Relaxed structures from a DFT study of Cl2 adsorbed on 4H-SiC(0001), with one H on each top Si atom

They can include metastable forms and reference structures, such as a clean host or a free molecule. Learned potentials proposed many of the starting structures, and made any amorphous part.

A slab (C48Cl2H24Si48), relaxed in r2SCAN+rVV10 with the first 36 atoms held:
122
Lattice="10.6518 0 0 -5.3259 9.2248 0 0 0 28" pbc="T T F"
H 0 0 5
H 5.326 0 5
H 2.663 1.537 5
H 7.989 1.537 5
H 0 3.075 5
H 5.326 3.075 5
H -2.663 4.612 5
H 2.663 4.612 5
H 0 6.15 5
H 5.326 6.15 5
H -2.663 7.687 5
H 2.663 7.687 5
C 0 0 6.098
C 5.326 0 6.098
C 2.663 1.537 6.098
C 7.989 1.537 6.098
C 0 3.075 6.098
C 5.326 3.075 6.098
C -2.663 4.612 6.098
C 2.663 4.612 6.098
C 0 6.15 6.098
C 5.326 6.15 6.098
C -2.663 7.687 6.098
C 2.663 7.687 6.098
Si 3.551 0 6.729
Si 8.877 0 6.729
Si 0.888 1.537 6.729
Si 6.213 1.537 6.729
Si -1.775 3.075 6.729
Si 3.551 3.075 6.729
Si 0.888 4.612 6.729
Si 6.213 4.612 6.729
Si -1.775 6.15 6.729
Si 3.551 6.15 6.729
Si -4.438 7.687 6.729
Si 0.888 7.687 6.729
C 3.551 0 8.617
C 8.877 0 8.617
C 0.888 1.537 8.617
C 6.214 1.537 8.617
C -1.775 3.075 8.617
C 3.551 3.075 8.617
C 0.888 4.612 8.617
C 6.214 4.612 8.617
C -1.775 6.15 8.617
C 3.551 6.15 8.617
C -4.438 7.687 8.617
C 0.888 7.687 8.617
Si 0 0 9.246
Si 5.326 0 9.246
Si 2.663 1.537 9.246
Si 7.989 1.537 9.246
Si 0 3.075 9.246
Si 5.326 3.075 9.246
Si -2.663 4.612 9.245
Si 2.663 4.612 9.246
Si 0 6.15 9.246
Si 5.326 6.15 9.246
Si -2.663 7.688 9.246
Si 2.663 7.687 9.246
C 0 0 11.13
C 5.326 0 11.13
C 2.663 1.537 11.13
C 7.989 1.537 11.129
C 0.001 3.075 11.129
C 5.326 3.075 11.129
C -2.663 4.612 11.129
C 2.663 4.612 11.129
C 0 6.15 11.129
C 5.326 6.15 11.129
C -2.662 7.688 11.129
C 2.663 7.687 11.13
Si 1.776 0 11.765
Si 7.101 0 11.765
Si -0.887 1.537 11.764
Si 4.439 1.537 11.765
Si 1.776 3.075 11.764
Si 7.101 3.074 11.761
Si -0.886 4.612 11.762
Si 4.438 4.612 11.764
Si 1.776 6.15 11.765
Si -3.551 6.151 11.76
Si -0.887 7.687 11.765
Si 4.438 7.687 11.765
C 1.776 0 13.657
C 7.102 0 13.656
C -0.887 1.537 13.656
C 4.439 1.538 13.657
C 1.776 3.075 13.656
C 7.101 3.074 13.655
C -0.886 4.612 13.656
C 4.439 4.612 13.656
C 1.775 6.149 13.657
C -3.551 6.152 13.653
C -0.887 7.687 13.656
C 4.439 7.687 13.657
Si -2.664 4.613 14.249
Si 0 0 14.275
Si 5.327 0 14.275
Si 2.663 1.538 14.274
Si 7.99 1.536 14.275
Si 0.001 3.073 14.275
Si 5.325 3.075 14.275
Si 2.663 4.612 14.275
Si 5.325 6.149 14.274
Si 0.001 6.15 14.276
Si -2.662 7.688 14.274
Si 2.663 7.687 14.275
H 7.978 4.624 15.749
H 0 0 15.765
H 5.326 -0.001 15.765
H 2.663 1.538 15.764
H 7.988 1.539 15.764
H 0.002 3.075 15.764
H 5.331 3.076 15.765
H 2.663 4.612 15.764
H -0.003 6.147 15.765
H 5.331 6.148 15.764
H -2.664 7.682 15.764
H 2.663 7.687 15.764
Cl -2.238 4.141 17.905
Cl -1.875 3.739 19.844

A slab (C48Cl2H24Si48), relaxed in r2SCAN+rVV10 with the first 36 atoms held:
122
Lattice="10.6518 0 0 -5.3259 9.2248 0 0 0 28" pbc="T T F"
H 0 0 5
H 5.326 0 5
H 2.663 1.537 5
H 7.989 1.537 5
H 0 3.075 5
H 5.326 3.075 5
H -2.663 4.612 5
H 2.663 4.612 5
H 0 6.15 5
H 5.326 6.15 5
H -2.663 7.687 5
H 2.663 7.687 5
C 0 0 6.098
C 5.326 0 6.098
C 2.663 1.537 6.098
C 7.989 1.537 6.098
C 0 3.075 6.098
C 5.326 3.075 6.098
C -2.663 4.612 6.098
C 2.663 4.612 6.098
C 0 6.15 6.098
C 5.326 6.15 6.098
C -2.663 7.687 6.098
C 2.663 7.687 6.098
Si 3.551 0 6.729
Si 8.877 0 6.729
Si 0.888 1.537 6.729
Si 6.213 1.537 6.729
Si -1.775 3.075 6.729
Si 3.551 3.075 6.729
Si 0.888 4.612 6.729
Si 6.213 4.612 6.729
Si -1.775 6.15 6.729
Si 3.551 6.15 6.729
Si -4.438 7.687 6.729
Si 0.888 7.687 6.729
C 3.551 0 8.617
C 8.877 0 8.617
C 0.888 1.537 8.617
C 6.214 1.537 8.617
C -1.775 3.075 8.617
C 3.551 3.075 8.617
C 0.888 4.612 8.617
C 6.214 4.612 8.617
C 3.551 6.15 8.617
C -1.775 6.15 8.617
C -4.438 7.687 8.617
C 0.888 7.687 8.617
Si 0 0 9.246
Si 5.326 0 9.246
Si 2.663 1.538 9.246
Si 7.989 1.537 9.245
Si 0 3.075 9.246
Si 5.326 3.075 9.246
Si -2.663 4.613 9.245
Si 2.663 4.612 9.246
Si 0 6.15 9.246
Si 5.326 6.15 9.246
Si -2.663 7.687 9.246
Si 2.663 7.687 9.246
C 0.001 0 11.129
C 5.326 0 11.129
C 2.663 1.538 11.129
C 7.989 1.537 11.129
C 0 3.075 11.129
C 5.326 3.075 11.129
C -2.662 4.613 11.129
C 2.663 4.612 11.13
C 0 6.15 11.13
C 5.326 6.15 11.13
C -2.663 7.687 11.13
C 2.663 7.687 11.129
Si 1.776 0 11.764
Si -0.886 1.537 11.762
Si 4.438 1.537 11.764
Si 1.776 3.075 11.765
Si 7.101 3.076 11.76
Si -0.887 4.612 11.765
Si 4.438 4.613 11.765
Si 1.776 6.15 11.765
Si -3.55 6.15 11.765
Si -0.888 7.687 11.765
Si 4.439 7.687 11.764
Si 1.775 9.224 11.761
C 1.776 0 13.655
C -0.886 1.537 13.656
C 4.439 1.538 13.656
C 1.775 3.075 13.657
C 7.1 3.077 13.653
C -0.887 4.612 13.656
C 4.439 4.612 13.657
C -3.55 6.15 13.657
C 1.776 6.15 13.657
C -0.887 7.688 13.657
C 4.439 7.687 13.656
C 1.775 9.224 13.655
Si 7.988 1.538 14.249
Si 5.325 0 14.275
Si 2.663 1.537 14.275
Si 0.001 3.076 14.276
Si 5.325 3.075 14.274
Si -2.662 4.613 14.274
Si 2.663 4.612 14.275
Si 5.326 6.15 14.275
Si 0.001 6.15 14.275
Si -2.663 7.688 14.274
Si 2.664 7.686 14.275
Si -5.324 9.223 14.275
H 7.975 1.548 15.748
H 5.331 0.002 15.765
H 2.663 1.537 15.764
H -0.002 3.073 15.765
H 5.331 3.074 15.764
H 2.663 4.612 15.764
H 7.988 4.607 15.764
H 0 6.15 15.765
H 5.326 6.15 15.765
H -2.663 7.688 15.764
H 2.663 7.691 15.765
H -5.323 9.224 15.764
Cl 8.495 1.168 17.901
Cl 8.932 0.843 19.84

A slab (C48Cl2H24Si48), relaxed in r2SCAN+rVV10 with the first 36 atoms held:
122
Lattice="10.6518 0 0 -5.3259 9.2248 0 0 0 28" pbc="T T F"
H 0 0 5
H 5.326 0 5
H 2.663 1.537 5
H 7.989 1.537 5
H 0 3.075 5
H 5.326 3.075 5
H -2.663 4.612 5
H 2.663 4.612 5
H 0 6.15 5
H 5.326 6.15 5
H -2.663 7.687 5
H 2.663 7.687 5
C 0 0 6.098
C 5.326 0 6.098
C 2.663 1.537 6.098
C 7.989 1.537 6.098
C 0 3.075 6.098
C 5.326 3.075 6.098
C -2.663 4.612 6.098
C 2.663 4.612 6.098
C 0 6.15 6.098
C 5.326 6.15 6.098
C -2.663 7.687 6.098
C 2.663 7.687 6.098
Si 3.551 0 6.729
Si 8.877 0 6.729
Si 0.888 1.537 6.729
Si 6.213 1.537 6.729
Si -1.775 3.075 6.729
Si 3.551 3.075 6.729
Si 0.888 4.612 6.729
Si 6.213 4.612 6.729
Si -1.775 6.15 6.729
Si 3.551 6.15 6.729
Si -4.438 7.687 6.729
Si 0.888 7.687 6.729
C 3.551 0 8.617
C 8.877 0 8.617
C 0.888 1.537 8.617
C 6.214 1.537 8.617
C -1.775 3.075 8.617
C 3.551 3.075 8.617
C 0.888 4.612 8.617
C 6.214 4.612 8.617
C -1.775 6.15 8.617
C 3.551 6.15 8.617
C -4.438 7.687 8.617
C 0.888 7.687 8.617
Si 0 0 9.246
Si 5.326 0 9.246
Si 2.663 1.537 9.246
Si 7.989 1.537 9.246
Si 0 3.075 9.246
Si 5.326 3.075 9.246
Si -2.662 4.612 9.245
Si 2.663 4.612 9.246
Si 0.001 6.15 9.246
Si 5.326 6.15 9.246
Si -2.662 7.687 9.246
Si 2.663 7.687 9.246
C 0.001 0 11.13
C 5.327 0 11.13
C 2.663 1.537 11.13
C 7.99 1.537 11.129
C 0.001 3.075 11.13
C 5.326 3.075 11.129
C -2.662 4.612 11.13
C 2.664 4.612 11.129
C 0.001 6.15 11.13
C 5.326 6.15 11.129
C -2.662 7.688 11.129
C 2.663 7.687 11.13
Si 1.776 0 11.765
Si 7.102 0 11.765
Si -0.887 1.537 11.765
Si 4.439 1.537 11.765
Si 1.776 3.075 11.764
Si 7.101 3.074 11.761
Si -0.886 4.612 11.764
Si 4.439 4.612 11.765
Si 1.776 6.15 11.765
Si -3.551 6.151 11.761
Si -0.887 7.687 11.765
Si 4.439 7.687 11.765
C 1.776 -0.001 13.657
C 7.102 0 13.657
C -0.887 1.537 13.656
C 4.439 1.537 13.657
C 1.776 3.075 13.655
C 7.101 3.073 13.654
C -0.886 4.612 13.659
C 4.439 4.612 13.657
C 1.776 6.149 13.656
C -3.551 6.151 13.654
C -0.887 7.687 13.656
C 4.439 7.687 13.657
Si 0.001 0 14.275
Si 5.327 0 14.275
Si 2.663 1.538 14.274
Si 7.991 1.537 14.275
Si 0.002 3.072 14.276
Si 5.326 3.075 14.274
Si 2.663 4.612 14.274
Si 7.987 4.612 14.252
Si 5.326 6.149 14.274
Si 0.002 6.152 14.276
Si -2.661 7.688 14.275
Si 2.664 7.687 14.275
H 0 0 15.765
H 5.326 -0.001 15.765
H 2.663 1.538 15.764
H 7.99 1.543 15.765
H 0.005 3.07 15.764
H 5.331 3.076 15.764
H 2.662 4.612 15.764
H 7.967 4.612 15.751
H 5.331 6.149 15.764
H 0.005 6.154 15.764
H -2.662 7.681 15.765
H 2.663 7.686 15.764
Cl -1.858 4.577 17.888
Cl -1.123 4.557 19.759

A slab (C48Cl2H24Si48), relaxed in r2SCAN+rVV10 with the first 36 atoms held:
122
Lattice="10.6518 0 0 -5.3259 9.2248 0 0 0 28" pbc="T T F"
H 0 0 5
H 5.326 0 5
H 2.663 1.537 5
H 7.989 1.537 5
H 0 3.075 5
H 5.326 3.075 5
H -2.663 4.612 5
H 2.663 4.612 5
H 0 6.15 5
H 5.326 6.15 5
H -2.663 7.687 5
H 2.663 7.687 5
C 0 0 6.098
C 5.326 0 6.098
C 2.663 1.537 6.098
C 7.989 1.537 6.098
C 0 3.075 6.098
C 5.326 3.075 6.098
C -2.663 4.612 6.098
C 2.663 4.612 6.098
C 0 6.15 6.098
C 5.326 6.15 6.098
C -2.663 7.687 6.098
C 2.663 7.687 6.098
Si 3.551 0 6.729
Si 8.877 0 6.729
Si 0.888 1.537 6.729
Si 6.213 1.537 6.729
Si -1.775 3.075 6.729
Si 3.551 3.075 6.729
Si 0.888 4.612 6.729
Si 6.213 4.612 6.729
Si -1.775 6.15 6.729
Si 3.551 6.15 6.729
Si -4.438 7.687 6.729
Si 0.888 7.687 6.729
C 3.551 0 8.617
C 8.877 0 8.617
C 0.888 1.537 8.617
C 6.214 1.537 8.617
C -1.775 3.075 8.617
C 3.551 3.075 8.617
C 0.888 4.612 8.617
C 6.214 4.612 8.617
C -1.775 6.15 8.617
C 3.551 6.15 8.617
C -4.438 7.687 8.617
C 0.888 7.687 8.617
Si 0 0 9.246
Si 5.326 0 9.246
Si 2.663 1.537 9.246
Si 7.989 1.537 9.245
Si 0 3.075 9.246
Si 5.326 3.075 9.246
Si -2.663 4.612 9.245
Si 2.663 4.612 9.246
Si 0 6.15 9.246
Si 5.326 6.15 9.245
Si -2.663 7.688 9.245
Si 2.663 7.687 9.246
C 0.001 0 11.129
C 5.326 0 11.129
C 2.664 1.537 11.129
C 7.989 1.537 11.129
C 0.001 3.075 11.129
C 5.326 3.075 11.129
C -2.662 4.612 11.129
C 2.664 4.612 11.129
C 0 6.15 11.13
C 5.326 6.15 11.129
C -2.662 7.688 11.129
C 2.663 7.687 11.129
Si 1.776 0 11.764
Si 7.102 0 11.765
Si -0.887 1.537 11.764
Si 4.439 1.537 11.764
Si 1.776 3.075 11.764
Si 7.101 3.074 11.761
Si -0.886 4.612 11.763
Si 4.438 4.612 11.764
Si 1.776 6.15 11.764
Si -3.551 6.151 11.76
Si -0.887 7.687 11.764
Si 4.439 7.687 11.764
C 1.776 0 13.656
C 7.102 0 13.657
C -0.887 1.537 13.655
C 4.439 1.537 13.656
C 1.777 3.075 13.654
C 7.101 3.074 13.655
C -0.886 4.612 13.659
C 4.439 4.612 13.656
C 1.776 6.15 13.656
C -3.551 6.152 13.653
C -0.887 7.687 13.656
C 4.439 7.687 13.656
Si 0 0 14.274
Si 5.327 0 14.274
Si 2.664 1.538 14.274
Si 7.991 1.537 14.275
Si 0.003 3.072 14.275
Si 5.325 3.075 14.274
Si -2.665 4.613 14.251
Si 2.663 4.612 14.274
Si 5.325 6.15 14.273
Si 0.001 6.151 14.276
Si -2.662 7.688 14.274
Si 2.663 7.687 14.274
H 0 0 15.764
H 5.326 0 15.764
H 2.663 1.539 15.764
H 7.99 1.542 15.765
H 0.01 3.068 15.763
H 5.33 3.076 15.764
H 2.662 4.611 15.764
H 7.966 4.623 15.75
H 5.331 6.149 15.763
H 0.001 6.152 15.765
H -2.663 7.681 15.764
H 2.664 7.687 15.764
Cl -1.912 4.332 17.871
Cl -1.208 4.041 19.733
